Relaxed structures: BaSc2O4

In BaSc2O4, one O atom in 16 was replaced by Cl or Br. All runs used one cell of 28 atoms, in which the atoms and the lattice relaxed.

BaSc2O4 (I41/amd), relaxed in HSE06:
{"group": "I4_1/amd", "origin": 2, "cell": {"a": 6.662, "c": 9.435}, "sites": [["Ba", "4a", 0, 0.25, 0.875], ["O", "16h", 0, 0.0468, 0.2736], ["Sc", "8d", 0, 0, 0.5]]}

BaSc2O4 (started in I41/amd), relaxed in PBEsol:
{"group": "Fd-3m", "origin": 2, "cell": {"a": 9.383}, "sites": [["Ba", "8a", 0.125, 0.125, 0.125], ["O", "32e", 0.0234, 0.0234, 0.7266], ["Sc", "16d", 0, 0, 0.5]]}

BaSc2O4 (I41/amd), relaxed in r2SCAN+D3(BJ)-ATM:
{"group": "I4_1/amd", "origin": 2, "cell": {"a": 6.659, "c": 9.427}, "sites": [["Ba", "4a", 0, 0.25, 0.875], ["O", "16h", 0, 0.047, 0.2737], ["Sc", "8d", 0, 0, 0.5]]}

BaSc2O4 (I41/amd), relaxed in r2SCAN0:
{"group": "I4_1/amd", "origin": 2, "cell": {"a": 6.649, "c": 9.407}, "sites": [["Ba", "4a", 0, 0.25, 0.875], ["O", "16h", 0, 0.0473, 0.2737], ["Sc", "8d", 0, 0, 0.5]]}

Cl substituting for O in BaSc2O4 (I41/amd), 1 in 16, spin-polarized, relaxed in HSE06:
28
Lattice="-4.5052 -4.5052 -0.1271 -4.7317 4.7317 0 -0.1291 -0.1291 -10.2991" pbc="T T T"
Ba -4.472 0.26 -9.961
O -1.342 0.577 -9.418
O -4.155 3.389 -9.418
Sc -3.704 -3.704 -9.338
Sc -1.453 -1.453 -8.91
O -3.622 -1.752 -8.68
O -6.484 1.109 -8.68
Ba -6.774 -2.042 -8.113
O -3.951 0.781 -7.232
O -1.374 -1.374 -6.969
Sc -3.541 -1.14 -6.573
Sc -5.872 1.191 -6.573
O -5.67 -0.938 -6.073
O -3.196 -3.196 -6.033
Ba -0.343 -0.343 -4.93
O -3.231 -0.493 -4.542
O -5.225 1.5 -4.542
Sc -5.604 -0.873 -4.092
Sc -3.442 1.289 -3.595
O -5.523 -2.805 -3.424
Ba -2.761 -2.761 -3.385
O -7.537 -0.791 -3.424
O -3.192 1.539 -1.575
Cl -1.264 -1.264 -1.407
Sc -5.667 -3.078 -1.301
Sc -7.809 -0.935 -1.301
O -3.597 -3.597 -1.034
O -5.962 -1.23 -0.719

Cl substituting for O in BaSc2O4 (I41/amd), 1 in 16, spin-polarized, relaxed in PBEsol:
28
Lattice="-4.453 -4.453 -0.1231 -4.7083 4.7083 0 -0.1236 -0.1236 -10.2515" pbc="T T T"
Ba -4.412 0.297 -9.872
O -1.357 0.579 -9.389
O -4.129 3.351 -9.389
Sc -3.677 -3.677 -9.288
Sc -1.448 -1.448 -8.868
O -3.602 -1.727 -8.616
O -6.435 1.106 -8.616
Ba -6.687 -1.979 -8.074
O -3.894 0.814 -7.172
O -1.345 -1.345 -6.927
Sc -3.499 -1.111 -6.527
Sc -5.82 1.209 -6.527
O -5.608 -0.899 -6.071
O -3.154 -3.154 -5.981
Ba -0.342 -0.342 -4.893
O -3.249 -0.487 -4.456
O -5.195 1.459 -4.456
Sc -5.541 -0.833 -4.104
Sc -3.326 1.382 -3.627
O -5.476 -2.774 -3.415
Ba -2.737 -2.737 -3.36
O -7.483 -0.768 -3.415
O -3.208 1.5 -1.594
Cl -1.256 -1.256 -1.399
Sc -5.615 -3.043 -1.31
Sc -7.752 -0.906 -1.31
O -3.553 -3.553 -1.024
O -5.87 -1.162 -0.812

Cl substituting for O in BaSc2O4 (I41/amd), 1 in 16, spin-polarized, relaxed in r2SCAN:
28
Lattice="-4.4988 -4.4988 -0.1332 -4.7324 4.7324 0 -0.1354 -0.1354 -10.3372" pbc="T T T"
Ba -4.463 0.27 -9.989
O -1.371 0.561 -9.466
O -4.171 3.361 -9.466
Sc -3.719 -3.719 -9.371
Sc -1.471 -1.471 -8.95
O -3.646 -1.767 -8.703
O -6.5 1.086 -8.703
Ba -6.759 -2.027 -8.149
O -3.951 0.782 -7.261
O -1.372 -1.372 -7.009
Sc -3.542 -1.141 -6.597
Sc -5.874 1.19 -6.597
O -3.192 -3.192 -6.055
O -5.668 -0.936 -6.091
Ba -0.352 -0.352 -4.945
O -3.23 -0.488 -4.561
O -5.22 1.503 -4.561
Sc -5.582 -0.849 -4.108
Sc -3.415 1.317 -3.62
O -5.517 -2.799 -3.439
Ba -2.761 -2.761 -3.398
O -7.532 -0.785 -3.439
O -3.194 1.539 -1.591
Cl -1.263 -1.263 -1.42
Sc -5.66 -3.074 -1.315
Sc -7.806 -0.928 -1.315
O -3.587 -3.587 -1.032
O -5.951 -1.218 -0.736

Cl substituting for O in BaSc2O4 (I41/amd), 1 in 16, spin-polarized, relaxed in r2SCAN+D3(BJ)-ATM:
28
Lattice="-4.4807 -4.4807 -0.1345 -4.7212 4.7212 0 -0.1366 -0.1366 -10.3127" pbc="T T T"
Ba -4.446 0.276 -9.963
O -1.377 0.556 -9.446
O -4.165 3.344 -9.446
Sc -3.713 -3.713 -9.343
Sc -1.474 -1.474 -8.935
O -3.642 -1.763 -8.681
O -6.484 1.079 -8.681
Ba -6.731 -2.01 -8.133
O -3.936 0.785 -7.243
O -1.366 -1.366 -6.996
Sc -3.531 -1.136 -6.581
Sc -5.857 1.19 -6.581
O -5.652 -0.931 -6.074
O -3.184 -3.184 -6.046
Ba -0.355 -0.355 -4.931
O -3.217 -0.484 -4.551
O -5.205 1.504 -4.551
Sc -5.555 -0.834 -4.095
Sc -3.394 1.327 -3.612
O -5.499 -2.788 -3.434
Ba -2.752 -2.752 -3.392
O -7.509 -0.778 -3.434
O -3.187 1.534 -1.589
Cl -1.258 -1.258 -1.422
Sc -5.637 -3.06 -1.313
Sc -7.781 -0.916 -1.313
O -3.569 -3.569 -1.027
O -5.925 -1.204 -0.738

Br substituting for O in BaSc2O4 (I41/amd), 1 in 16, spin-polarized, relaxed in HSE06:
28
Lattice="-4.524 -4.524 -0.1462 -4.7417 4.7417 0 -0.1475 -0.1475 -10.3273" pbc="T T T"
Ba -4.49 0.252 -9.992
Sc -3.715 -3.715 -9.383
O -1.338 0.581 -9.428
O -4.161 3.404 -9.428
Sc -1.453 -1.453 -8.913
O -3.634 -1.763 -8.709
O -6.504 1.107 -8.709
Ba -6.812 -2.071 -8.143
O -3.979 0.762 -7.262
O -1.401 -1.401 -6.972
Sc -3.574 -1.162 -6.61
Sc -5.904 1.168 -6.61
O -3.236 -3.236 -6.083
O -5.7 -0.958 -6.106
Ba -0.382 -0.382 -4.939
O -3.267 -0.511 -4.562
O -5.253 1.475 -4.562
Sc -5.632 -0.89 -4.126
Sc -3.471 1.271 -3.594
O -5.551 -2.821 -3.452
Ba -2.835 -2.835 -3.481
O -7.563 -0.809 -3.452
O -3.181 1.561 -1.569
Br -1.324 -1.324 -1.428
Sc -5.673 -3.066 -1.318
Sc -7.807 -0.931 -1.318
O -3.614 -3.614 -1.058
O -5.961 -1.22 -0.734

Br substituting for O in BaSc2O4 (I41/amd), 1 in 16, spin-polarized, relaxed in PBEsol:
28
Lattice="-4.4712 -4.4712 -0.1439 -4.7157 4.7157 0 -0.1438 -0.1438 -10.2855" pbc="T T T"
Ba -4.432 0.284 -9.912
O -1.349 0.585 -9.404
O -4.131 3.367 -9.404
Sc -3.685 -3.685 -9.345
Sc -1.447 -1.447 -8.874
O -3.61 -1.737 -8.654
O -6.452 1.106 -8.654
Ba -6.728 -2.012 -8.106
O -3.924 0.792 -7.21
O -1.373 -1.373 -6.933
Sc -3.533 -1.135 -6.568
Sc -5.851 1.183 -6.568
O -5.637 -0.921 -6.107
O -3.197 -3.197 -6.039
Ba -0.384 -0.384 -4.902
O -3.277 -0.505 -4.483
O -5.22 1.439 -4.483
Sc -5.573 -0.857 -4.138
Sc -3.355 1.361 -3.62
Ba -2.812 -2.812 -3.461
O -5.515 -2.797 -3.449
O -7.513 -0.799 -3.449
O -3.192 1.524 -1.582
Br -1.32 -1.32 -1.414
Sc -5.619 -3.03 -1.327
Sc -7.746 -0.903 -1.327
O -3.569 -3.569 -1.054
O -5.866 -1.151 -0.833

Br substituting for O in BaSc2O4 (I41/amd), 1 in 16, spin-polarized, relaxed in r2SCAN:
28
Lattice="-4.5175 -4.5175 -0.1522 -4.7428 4.7428 0 -0.1535 -0.1535 -10.3668" pbc="T T T"
Ba -4.481 0.262 -10.02
O -1.364 0.567 -9.475
O -4.176 3.379 -9.475
Sc -3.729 -3.729 -9.419
Sc -1.47 -1.47 -8.953
O -3.655 -1.776 -8.735
O -6.519 1.088 -8.735
Ba -6.797 -2.054 -8.18
O -3.98 0.763 -7.294
O -1.399 -1.399 -7.011
Sc -3.574 -1.162 -6.633
Sc -5.905 1.168 -6.633
O -3.233 -3.233 -6.109
O -5.698 -0.955 -6.125
Ba -0.39 -0.39 -4.956
O -3.264 -0.506 -4.587
O -5.249 1.479 -4.587
Sc -5.611 -0.868 -4.143
Sc -3.442 1.301 -3.616
O -5.551 -2.817 -3.469
Ba -2.836 -2.836 -3.496
O -7.56 -0.808 -3.469
O -3.182 1.561 -1.582
Br -1.325 -1.325 -1.437
Sc -5.667 -3.061 -1.329
Sc -7.804 -0.924 -1.329
O -3.606 -3.606 -1.059
O -5.951 -1.208 -0.747

Br substituting for O in BaSc2O4 (I41/amd), 1 in 16, spin-polarized, relaxed in r2SCAN+D3(BJ)-ATM:
28
Lattice="-4.4985 -4.4985 -0.1545 -4.7303 4.7303 0 -0.1559 -0.1559 -10.3433" pbc="T T T"
Ba -4.464 0.266 -9.997
O -1.369 0.562 -9.457
O -4.169 3.361 -9.457
Sc -3.721 -3.721 -9.395
Sc -1.472 -1.472 -8.938
O -3.65 -1.772 -8.715
O -6.502 1.081 -8.715
Ba -6.769 -2.039 -8.163
O -3.964 0.766 -7.274
O -1.393 -1.393 -6.998
Sc -3.564 -1.157 -6.619
Sc -5.888 1.167 -6.619
O -3.226 -3.226 -6.101
O -5.681 -0.951 -6.11
Ba -0.394 -0.394 -4.942
O -3.253 -0.503 -4.573
O -5.234 1.477 -4.573
Sc -5.584 -0.854 -4.13
Sc -3.423 1.307 -3.608
O -5.533 -2.807 -3.466
Ba -2.827 -2.827 -3.49
O -7.538 -0.803 -3.466
O -3.174 1.557 -1.58
Br -1.322 -1.322 -1.437
Sc -5.643 -3.047 -1.329
Sc -7.777 -0.913 -1.329
O -3.587 -3.587 -1.057
O -5.922 -1.192 -0.758
